Relaxed structures from a DFT study of CO adsorbed on Co/Si-terminated CoSi(100) precovered with 9.4 SiCl per nm²

They can include metastable forms and reference structures, such as a clean host or a free molecule. Learned potentials proposed many of the starting structures, and made any amorphous part.

A slab (CCl11Co48OSi59), relaxed in rev-vdW-DF2 with the first 48 atoms held:
120
Lattice="12.4992 0 0 -3.1248 9.3744 0 0 0 27.5" pbc="T T F"
Co 0 2.219 6
Co 6.25 2.219 6
Co 3.125 5.344 6
Co 9.374 5.344 6
Co 0 8.469 6
Co 6.25 8.469 6
Si 0.983 0 6.055
Si 7.232 0 6.055
Si 4.107 3.125 6.055
Si 10.357 3.125 6.055
Si 0.983 6.25 6.055
Si 7.232 6.25 6.055
Si 4.687 0.58 6.874
Si 10.937 0.58 6.874
Co 2.468 1.562 6.929
Co 8.718 1.562 6.929
Si 1.562 3.704 6.874
Si 7.812 3.704 6.874
Co -0.657 4.687 6.929
Co 5.593 4.687 6.929
Si -1.562 6.829 6.874
Si 4.687 6.829 6.874
Co 2.468 7.812 6.929
Co 8.718 7.812 6.929
Co 4.687 2.468 8.21
Co 10.937 2.468 8.21
Co 1.562 5.593 8.21
Co 7.812 5.593 8.21
Co -1.562 8.718 8.21
Co 4.687 8.718 8.21
Si 0.58 1.562 8.264
Si 6.829 1.562 8.264
Si 3.704 4.687 8.264
Si 9.954 4.687 8.264
Si 0.58 7.812 8.264
Si 6.829 7.812 8.264
Co 5.344 0 9.138
Co 11.594 0 9.138
Si 3.125 0.983 9.084
Si 9.374 0.983 9.084
Co 2.219 3.125 9.138
Co 8.469 3.125 9.138
Si 0 4.107 9.084
Si 6.25 4.107 9.084
Co -0.906 6.25 9.138
Co 5.344 6.25 9.138
Si 3.125 7.232 9.084
Si 9.374 7.232 9.084
Co 0.01 2.225 10.444
Co 6.253 2.199 10.439
Co 3.13 5.333 10.437
Co 9.373 5.33 10.436
Co 6.227 8.452 10.425
Si 0.99 0.015 10.486
Si 4.118 3.116 10.474
Si 10.365 3.141 10.478
Si 7.241 6.238 10.475
Si 0.986 6.262 10.475
Co -0.009 8.457 10.453
Si 4.099 9.366 10.475
Si 4.674 0.569 11.304
Si 10.941 0.6 11.262
Co 2.474 1.57 11.347
Co 8.738 1.553 11.314
Si 1.574 3.722 11.274
Si 7.822 3.697 11.284
Si -1.576 6.836 11.289
Si 4.686 6.795 11.302
Co 8.759 7.823 11.319
Co -0.66 4.716 11.357
Co 5.623 4.67 11.352
Co 2.503 7.813 11.362
Si 6.838 7.809 12.587
Si 6.87 1.484 12.728
Co 4.721 2.422 12.652
Co 10.978 2.468 12.661
Si 3.77 4.65 12.685
Co 1.581 5.595 12.662
Co 7.835 5.587 12.667
Si 0.611 7.782 12.707
Co 4.66 8.606 12.713
Co -1.562 8.663 12.748
Si 0.628 1.548 12.786
Si 9.932 4.632 12.76
Si 9.301 0.87 13.447
Si 0.045 4.008 13.414
Co 11.521 0.032 13.489
Co 8.461 3.016 13.481
Si 6.349 3.964 13.489
Si 9.308 7.209 13.507
Si 3.016 0.999 13.567
Co 2.193 3.204 13.582
Co -0.987 6.183 13.642
Si 3.065 7.167 13.6
Co 2.205 9.344 13.575
Co 5.428 6.172 13.727
Si 5.248 1.865 14.907
Si 2.157 5.203 14.89
Si 7.434 6.3 14.866
Si -0.922 8.151 14.9
Si 5.319 8.225 14.891
Si 11.363 1.743 14.961
C -1.352 5.417 15.153
Si 9.287 2.606 15.512
Si 3.325 2.947 15.546
Si 4.479 5.175 15.505
Si 7.56 8.648 15.452
Si 1.131 8.94 15.475
O 10.794 4.883 16.122
Cl 0.254 2.113 16.436
Cl 6.485 2.205 16.54
Cl 7.883 5.322 16.623
Cl 4.215 8.462 16.616
Cl 1.166 5.596 16.682
Cl -2.03 8.09 16.651
Cl 4.808 5.494 17.522
Cl 7.573 8.807 17.528
Cl 1.255 9.001 17.54
Cl 9.321 2.593 17.603
Cl 2.974 2.726 17.584

A slab (CCl11Co48OSi59), relaxed in rev-vdW-DF2 with the first 48 atoms held:
120
Lattice="12.4992 0 0 -3.1248 9.3744 0 0 0 27.5" pbc="T T F"
Co 0 2.219 6
Co 6.25 2.219 6
Co 3.125 5.344 6
Co 9.374 5.344 6
Co 0 8.469 6
Co 6.25 8.469 6
Si 0.983 0 6.055
Si 7.232 0 6.055
Si 4.107 3.125 6.055
Si 10.357 3.125 6.055
Si 0.983 6.25 6.055
Si 7.232 6.25 6.055
Si 4.687 0.58 6.874
Si 10.937 0.58 6.874
Co 2.468 1.562 6.929
Co 8.718 1.562 6.929
Si 1.562 3.704 6.874
Si 7.812 3.704 6.874
Co -0.657 4.687 6.929
Co 5.593 4.687 6.929
Si -1.562 6.829 6.874
Si 4.687 6.829 6.874
Co 2.468 7.812 6.929
Co 8.718 7.812 6.929
Co 4.687 2.468 8.21
Co 10.937 2.468 8.21
Co 1.562 5.593 8.21
Co 7.812 5.593 8.21
Co -1.562 8.718 8.21
Co 4.687 8.718 8.21
Si 0.58 1.562 8.264
Si 6.829 1.562 8.264
Si 3.704 4.687 8.264
Si 9.954 4.687 8.264
Si 0.58 7.812 8.264
Si 6.829 7.812 8.264
Co 5.344 0 9.138
Co 11.594 0 9.138
Si 3.125 0.983 9.084
Si 9.374 0.983 9.084
Co 2.219 3.125 9.138
Co 8.469 3.125 9.138
Si 0 4.107 9.084
Si 6.25 4.107 9.084
Co -0.906 6.25 9.138
Co 5.344 6.25 9.138
Si 3.125 7.232 9.084
Si 9.374 7.232 9.084
Co 0.002 2.229 10.437
Co 6.252 2.219 10.444
Co 9.364 5.322 10.437
Co 6.242 8.445 10.408
Co -0.004 8.472 10.432
Si 0.983 0.031 10.475
Si 7.242 0.011 10.459
Si 4.106 3.125 10.505
Si 10.363 3.134 10.5
Co 3.109 5.324 10.454
Si 0.984 6.24 10.49
Si 7.232 6.217 10.473
Si 4.692 0.59 11.295
Si 10.944 0.583 11.27
Co 8.753 1.546 11.323
Si 1.56 3.705 11.315
Si 7.828 3.674 11.318
Si -1.568 6.837 11.28
Si 4.675 6.802 11.285
Co 2.502 7.831 11.301
Co 8.763 7.782 11.292
Co 2.48 1.575 11.366
Co -0.65 4.711 11.374
Co 5.584 4.679 11.385
Si 0.604 7.796 12.643
Si 6.85 7.782 12.569
Co -1.565 8.706 12.646
Si 6.925 1.49 12.722
Co 4.735 2.415 12.719
Co 10.985 2.462 12.673
Si 9.94 4.738 12.723
Co 1.551 5.576 12.746
Co 7.806 5.553 12.686
Co 4.728 8.671 12.65
Si 0.57 1.504 12.804
Si 3.713 4.604 12.805
Si 3.137 7.273 13.425
Co 8.412 9.251 13.422
Si 3.119 0.901 13.512
Si 9.447 0.861 13.506
Si 0.015 4.026 13.494
Si 6.281 3.983 13.505
Si 9.331 7.178 13.517
Co 5.307 0.008 13.597
Co 2.16 3.009 13.598
Co 8.576 2.999 13.624
Co 5.317 6.215 13.7
Co -1.033 6.35 13.651
Si 7.285 6.245 14.843
Si 10.5 3.152 14.887
Si -0.928 8.336 14.873
Si 5.407 8.266 14.857
Si 5.466 1.838 14.969
Si 1.725 6.015 15.005
C 1.86 2.671 15.287
Si 3.948 5.5 15.373
Si 7.561 2.707 15.542
Si 1.336 8.293 15.465
Si 7.698 8.543 15.454
Si -1.384 5.295 15.564
O 1.585 2.419 16.379
Cl 11.118 1.97 16.491
Cl 7.247 4.858 16.55
Cl -2.021 8.878 16.547
Cl 4.248 8.428 16.575
Cl 4.43 2.125 16.744
Cl 0.573 5.078 16.721
Cl 10.136 5.785 17.336
Cl 4.227 5.3 17.434
Cl 8.061 2.074 17.464
Cl 1.314 8.424 17.564
Cl 7.556 8.36 17.557

A slab (CCl11Co48OSi59), relaxed in rev-vdW-DF2 with the first 48 atoms held:
120
Lattice="12.4992 0 0 -3.1248 9.3744 0 0 0 27.5" pbc="T T F"
Co 0 2.219 6
Co 6.25 2.219 6
Co 3.125 5.344 6
Co 9.374 5.344 6
Co 0 8.469 6
Co 6.25 8.469 6
Si 0.983 0 6.055
Si 7.232 0 6.055
Si 4.107 3.125 6.055
Si 10.357 3.125 6.055
Si 0.983 6.25 6.055
Si 7.232 6.25 6.055
Si 4.687 0.58 6.874
Si 10.937 0.58 6.874
Co 2.468 1.562 6.929
Co 8.718 1.562 6.929
Si 1.562 3.704 6.874
Si 7.812 3.704 6.874
Co -0.657 4.687 6.929
Co 5.593 4.687 6.929
Si -1.562 6.829 6.874
Si 4.687 6.829 6.874
Co 2.468 7.812 6.929
Co 8.718 7.812 6.929
Co 4.687 2.468 8.21
Co 10.937 2.468 8.21
Co 1.562 5.593 8.21
Co 7.812 5.593 8.21
Co -1.562 8.718 8.21
Co 4.687 8.718 8.21
Si 0.58 1.562 8.264
Si 6.829 1.562 8.264
Si 3.704 4.687 8.264
Si 9.954 4.687 8.264
Si 0.58 7.812 8.264
Si 6.829 7.812 8.264
Co 5.344 0 9.138
Co 11.594 0 9.138
Si 3.125 0.983 9.084
Si 9.374 0.983 9.084
Co 2.219 3.125 9.138
Co 8.469 3.125 9.138
Si 0 4.107 9.084
Si 6.25 4.107 9.084
Co -0.906 6.25 9.138
Co 5.344 6.25 9.138
Si 3.125 7.232 9.084
Si 9.374 7.232 9.084
Co 0.007 2.191 10.429
Co 6.237 2.225 10.427
Co 3.132 5.316 10.433
Co 9.38 5.348 10.42
Co -0.001 8.472 10.413
Co 6.23 8.471 10.405
Si 0.981 0 10.487
Si 7.224 0.015 10.478
Si 4.1 3.124 10.508
Si 10.36 3.129 10.494
Si 0.997 6.215 10.474
Si 7.236 6.242 10.496
Si 4.696 0.585 11.299
Si 10.944 0.58 11.291
Co 8.732 1.562 11.338
Si 1.547 3.641 11.326
Si 7.824 3.72 11.29
Co -0.646 4.675 11.328
Si -1.548 6.833 11.263
Si 4.689 6.82 11.295
Co 2.51 7.787 11.311
Co 2.469 1.534 11.388
Co 5.617 4.682 11.386
Co 8.738 7.817 11.364
Co 10.98 2.442 12.64
Si 0.635 7.815 12.575
Si 6.754 7.879 12.588
Si 6.809 1.618 12.674
Co 4.702 2.476 12.709
Si 3.721 4.671 12.716
Co 1.63 5.504 12.651
Co 7.843 5.593 12.658
Co -1.534 8.68 12.695
Co 4.661 8.74 12.659
Si 0.56 1.434 12.811
Si 9.995 4.749 12.769
Si 3.181 0.821 13.538
Si 9.387 0.862 13.501
Co 8.52 3.115 13.486
Si -0.009 4.047 13.504
Co -0.82 6.28 13.484
Si 3.153 7.108 13.523
Si 9.457 7.106 13.493
Co 2.252 9.291 13.544
Si 6.351 4.048 13.634
Co 5.369 6.265 13.572
Co 8.341 9.236 13.624
Co 2.181 2.904 13.689
Si 7.381 6.942 14.678
Si 1.05 6.184 14.812
Si 7.256 0.069 14.871
Si 4.109 3.07 14.884
Si 10.327 3.112 14.935
Si -0.915 8.049 14.916
Si 7.906 2.229 15.381
Si 4.842 5.173 15.392
Si 1.371 8.5 15.431
Si 11.496 1.172 15.49
Si 1.097 2.366 15.535
Cl 10.475 4.56 16.431
Cl 4.714 1.96 16.543
Cl 4.785 8.388 16.54
Cl 1.258 5.099 16.604
Cl 7.725 6.454 16.649
Cl -1.905 8.033 16.731
Cl 11.008 0.575 17.428
Cl 7.878 2.692 17.385
Cl 1.704 2.051 17.497
Cl 4.803 5.301 17.453
Cl 1.643 8.369 17.489
O -0.545 3.688 19.714
C 10.858 3.4 19.756

A slab (CCl11Co48OSi59), relaxed in rev-vdW-DF2 with the first 48 atoms held:
120
Lattice="12.4992 0 0 -3.1248 9.3744 0 0 0 27.5" pbc="T T F"
Co 0 2.219 6
Co 6.25 2.219 6
Co 3.125 5.344 6
Co 9.374 5.344 6
Co 0 8.469 6
Co 6.25 8.469 6
Si 0.983 0 6.055
Si 7.232 0 6.055
Si 4.107 3.125 6.055
Si 10.357 3.125 6.055
Si 0.983 6.25 6.055
Si 7.232 6.25 6.055
Si 4.687 0.58 6.874
Si 10.937 0.58 6.874
Co 2.468 1.562 6.929
Co 8.718 1.562 6.929
Si 1.562 3.704 6.874
Si 7.812 3.704 6.874
Co -0.657 4.687 6.929
Co 5.593 4.687 6.929
Si -1.562 6.829 6.874
Si 4.687 6.829 6.874
Co 2.468 7.812 6.929
Co 8.718 7.812 6.929
Co 4.687 2.468 8.21
Co 10.937 2.468 8.21
Co 1.562 5.593 8.21
Co 7.812 5.593 8.21
Co -1.562 8.718 8.21
Co 4.687 8.718 8.21
Si 0.58 1.562 8.264
Si 6.829 1.562 8.264
Si 3.704 4.687 8.264
Si 9.954 4.687 8.264
Si 0.58 7.812 8.264
Si 6.829 7.812 8.264
Co 5.344 0 9.138
Co 11.594 0 9.138
Si 3.125 0.983 9.084
Si 9.374 0.983 9.084
Co 2.219 3.125 9.138
Co 8.469 3.125 9.138
Si 0 4.107 9.084
Si 6.25 4.107 9.084
Co -0.906 6.25 9.138
Co 5.344 6.25 9.138
Si 3.125 7.232 9.084
Si 9.374 7.232 9.084
Co 0.007 2.191 10.429
Co 6.237 2.226 10.427
Co 3.132 5.316 10.433
Co 9.38 5.348 10.42
Co -0.001 8.472 10.413
Co 6.23 8.471 10.405
Si 0.981 0 10.487
Si 7.224 0.015 10.479
Si 4.1 3.125 10.508
Si 10.361 3.128 10.495
Si 0.998 6.215 10.474
Si 7.236 6.242 10.495
Si 4.696 0.586 11.299
Si 10.944 0.58 11.291
Co 8.732 1.562 11.338
Si 1.547 3.641 11.327
Si 7.824 3.721 11.291
Co -0.646 4.674 11.329
Si -1.547 6.832 11.263
Si 4.689 6.82 11.296
Co 2.511 7.787 11.311
Co 2.469 1.534 11.389
Co 5.617 4.682 11.387
Co 8.738 7.817 11.363
Co 10.98 2.442 12.643
Si 0.636 7.816 12.574
Si 6.753 7.879 12.585
Si 6.809 1.621 12.675
Co 4.701 2.478 12.71
Si 3.721 4.672 12.717
Co 1.63 5.504 12.651
Co 7.844 5.594 12.658
Co -1.533 8.68 12.694
Co 4.661 8.741 12.66
Si 0.56 1.433 12.81
Si 9.996 4.748 12.771
Si 3.181 0.821 13.539
Si 9.387 0.861 13.5
Co 8.52 3.116 13.488
Si -0.008 4.048 13.507
Co -0.82 6.28 13.484
Si 3.152 7.11 13.524
Si 9.459 7.106 13.491
Co 2.253 9.294 13.543
Si 6.351 4.049 13.636
Co 5.369 6.265 13.571
Co 8.341 9.233 13.624
Co 2.179 2.904 13.69
Si 7.383 6.944 14.674
Si 1.052 6.19 14.811
Si 7.255 0.071 14.872
Si 4.105 3.072 14.886
Si 10.328 3.106 14.938
Si -0.914 8.05 14.915
Si 7.91 2.229 15.382
Si 4.845 5.172 15.394
Si 1.371 8.508 15.43
Si 11.495 1.163 15.492
Si 1.093 2.361 15.534
Cl 10.496 4.542 16.445
Cl 4.702 1.96 16.545
Cl 4.784 8.385 16.54
Cl 1.276 5.114 16.602
Cl 7.735 6.449 16.641
Cl -1.901 8.04 16.73
Cl 11.008 0.569 17.43
Cl 7.865 2.703 17.386
Cl 1.689 2.07 17.504
Cl 4.822 5.297 17.455
Cl 1.642 8.373 17.488
C 9.932 5.786 19.609
O 8.873 5.421 19.789

A slab (CCl11Co48OSi59), relaxed in rev-vdW-DF2 with the first 48 atoms held:
120
Lattice="12.4992 0 0 -3.1248 9.3744 0 0 0 27.5" pbc="T T F"
Co 0 2.219 6
Co 6.25 2.219 6
Co 3.125 5.344 6
Co 9.374 5.344 6
Co 0 8.469 6
Co 6.25 8.469 6
Si 0.983 0 6.055
Si 7.232 0 6.055
Si 4.107 3.125 6.055
Si 10.357 3.125 6.055
Si 0.983 6.25 6.055
Si 7.232 6.25 6.055
Si 4.687 0.58 6.874
Si 10.937 0.58 6.874
Co 2.468 1.562 6.929
Co 8.718 1.562 6.929
Si 1.562 3.704 6.874
Si 7.812 3.704 6.874
Co -0.657 4.687 6.929
Co 5.593 4.687 6.929
Si -1.562 6.829 6.874
Si 4.687 6.829 6.874
Co 2.468 7.812 6.929
Co 8.718 7.812 6.929
Co 4.687 2.468 8.21
Co 10.937 2.468 8.21
Co 1.562 5.593 8.21
Co 7.812 5.593 8.21
Co -1.562 8.718 8.21
Co 4.687 8.718 8.21
Si 0.58 1.562 8.264
Si 6.829 1.562 8.264
Si 3.704 4.687 8.264
Si 9.954 4.687 8.264
Si 0.58 7.812 8.264
Si 6.829 7.812 8.264
Co 5.344 0 9.138
Co 11.594 0 9.138
Si 3.125 0.983 9.084
Si 9.374 0.983 9.084
Co 2.219 3.125 9.138
Co 8.469 3.125 9.138
Si 0 4.107 9.084
Si 6.25 4.107 9.084
Co -0.906 6.25 9.138
Co 5.344 6.25 9.138
Si 3.125 7.232 9.084
Si 9.374 7.232 9.084
Co 0.007 2.192 10.429
Co 6.237 2.226 10.427
Co 3.132 5.316 10.433
Co 9.38 5.348 10.42
Co -0.001 8.472 10.413
Co 6.23 8.471 10.406
Si 0.981 0 10.486
Si 7.224 0.015 10.479
Si 4.1 3.125 10.508
Si 10.361 3.129 10.494
Si 0.998 6.215 10.474
Si 7.236 6.242 10.496
Si 4.696 0.586 11.299
Si 10.944 0.58 11.291
Co 8.732 1.562 11.338
Si 1.547 3.641 11.327
Si 7.824 3.72 11.291
Co -0.646 4.675 11.329
Si -1.548 6.833 11.263
Si 4.689 6.82 11.296
Co 2.511 7.787 11.311
Co 2.469 1.534 11.388
Co 5.617 4.682 11.387
Co 8.738 7.816 11.363
Co 10.979 2.442 12.64
Si 0.635 7.816 12.574
Si 6.754 7.878 12.589
Si 6.81 1.619 12.674
Co 4.701 2.478 12.71
Si 3.721 4.671 12.717
Co 1.63 5.504 12.65
Co 7.844 5.593 12.658
Co -1.534 8.68 12.693
Co 4.661 8.74 12.66
Si 0.56 1.434 12.81
Si 9.995 4.749 12.77
Si 3.181 0.821 13.538
Si 9.388 0.862 13.501
Co 8.521 3.116 13.486
Si -0.009 4.048 13.507
Co -0.82 6.281 13.484
Si 3.153 7.109 13.524
Si 9.457 7.107 13.492
Co 2.253 9.293 13.543
Si 6.351 4.047 13.635
Co 5.369 6.264 13.572
Co 8.341 9.235 13.623
Co 2.18 2.904 13.69
Si 7.381 6.94 14.679
Si 1.051 6.191 14.809
Si 7.255 0.071 14.872
Si 4.105 3.07 14.886
Si 10.33 3.11 14.936
Si -0.915 8.053 14.912
Si 7.907 2.23 15.38
Si 4.845 5.171 15.394
Si 1.37 8.507 15.43
Si 11.494 1.166 15.492
Si 1.091 2.364 15.534
Cl 10.482 4.546 16.444
Cl 4.699 1.957 16.546
Cl 4.78 8.386 16.541
Cl 1.273 5.112 16.599
Cl 7.736 6.452 16.646
Cl -1.909 8.048 16.724
Cl 11.003 0.575 17.429
Cl 7.864 2.702 17.384
Cl 1.684 2.075 17.506
Cl 4.815 5.299 17.454
Cl 1.637 8.368 17.491
C -1.447 5.945 19.527
O -0.34 5.767 19.7

A slab (Cl11Co48Si59), relaxed in rev-vdW-DF2 with the first 48 atoms held:
118
Lattice="12.4992 0 0 -3.1248 9.3744 0 0 0 27.5" pbc="T T F"
Co 0 2.219 6
Co 6.25 2.219 6
Co 3.125 5.344 6
Co 9.374 5.344 6
Co 0 8.469 6
Co 6.25 8.469 6
Si 0.983 0 6.055
Si 7.232 0 6.055
Si 4.107 3.125 6.055
Si 10.357 3.125 6.055
Si 0.983 6.25 6.055
Si 7.232 6.25 6.055
Si 4.687 0.58 6.874
Si 10.937 0.58 6.874
Co 2.468 1.562 6.929
Co 8.718 1.562 6.929
Si 1.562 3.704 6.874
Si 7.812 3.704 6.874
Co -0.657 4.687 6.929
Co 5.593 4.687 6.929
Si -1.562 6.829 6.874
Si 4.687 6.829 6.874
Co 2.468 7.812 6.929
Co 8.718 7.812 6.929
Co 4.687 2.468 8.21
Co 10.937 2.468 8.21
Co 1.562 5.593 8.21
Co 7.812 5.593 8.21
Co -1.562 8.718 8.21
Co 4.687 8.718 8.21
Si 0.58 1.562 8.264
Si 6.829 1.562 8.264
Si 3.704 4.687 8.264
Si 9.954 4.687 8.264
Si 0.58 7.812 8.264
Si 6.829 7.812 8.264
Co 5.344 0 9.138
Co 11.594 0 9.138
Si 3.125 0.983 9.084
Si 9.374 0.983 9.084
Co 2.219 3.125 9.138
Co 8.469 3.125 9.138
Si 0 4.107 9.084
Si 6.25 4.107 9.084
Co -0.906 6.25 9.138
Co 5.344 6.25 9.138
Si 3.125 7.232 9.084
Si 9.374 7.232 9.084
Co 0.001 2.242 10.447
Co 6.258 2.217 10.439
Co 3.108 5.33 10.45
Co 9.37 5.318 10.44
Co -0.004 8.457 10.42
Co 6.242 8.454 10.405
Si 0.977 0.032 10.479
Si 7.241 0.015 10.464
Si 4.108 3.127 10.486
Si 10.36 3.135 10.511
Si 0.981 6.241 10.495
Si 7.238 6.22 10.469
Si 4.683 0.58 11.285
Si 10.95 0.594 11.274
Co 2.482 1.558 11.317
Co 8.745 1.551 11.342
Si 1.566 3.707 11.321
Si 7.823 3.67 11.325
Si -1.565 6.824 11.281
Si 4.678 6.812 11.284
Co 2.505 7.831 11.304
Co 8.767 7.779 11.293
Co -0.646 4.705 11.397
Co 5.589 4.685 11.367
Si 0.603 7.808 12.644
Si 6.859 7.796 12.557
Co -1.565 8.684 12.626
Si 6.908 1.481 12.748
Co 4.738 2.416 12.665
Co 10.96 2.474 12.698
Si 9.943 4.724 12.747
Co 7.82 5.549 12.672
Co 1.557 5.613 12.738
Co 4.729 8.678 12.661
Si 3.727 4.636 12.772
Si 0.59 1.536 12.878
Si 3.142 7.282 13.445
Co 8.426 9.268 13.404
Si 3.071 0.941 13.468
Si 9.448 0.859 13.516
Co 2.189 3.1 13.461
Si 0.06 3.988 13.507
Si 6.261 4.005 13.499
Si 9.343 7.183 13.539
Co 5.276 0.009 13.601
Co 8.521 2.979 13.671
Co 5.362 6.224 13.672
Co -1.013 6.34 13.669
Si 7.326 6.268 14.818
Si 5.256 1.922 14.894
Si 10.435 3.141 14.921
Si 5.434 8.25 14.858
Si -0.937 8.385 14.857
Si 1.774 5.96 15.023
Si 4.02 5.487 15.332
Si 7.725 8.572 15.434
Si 1.314 8.256 15.471
Si 7.383 2.723 15.552
Si -1.307 5.257 15.565
Cl 3.653 2.295 16.241
Cl 7.463 4.951 16.539
Cl -1.989 9.165 16.475
Cl 11.015 1.978 16.563
Cl 0.748 4.705 16.617
Cl 4.286 8.38 16.583
Cl 4.42 5.241 17.37
Cl 10.43 5.936 17.375
Cl 7.797 2.071 17.491
Cl 7.655 8.314 17.532
Cl 1.337 8.654 17.534
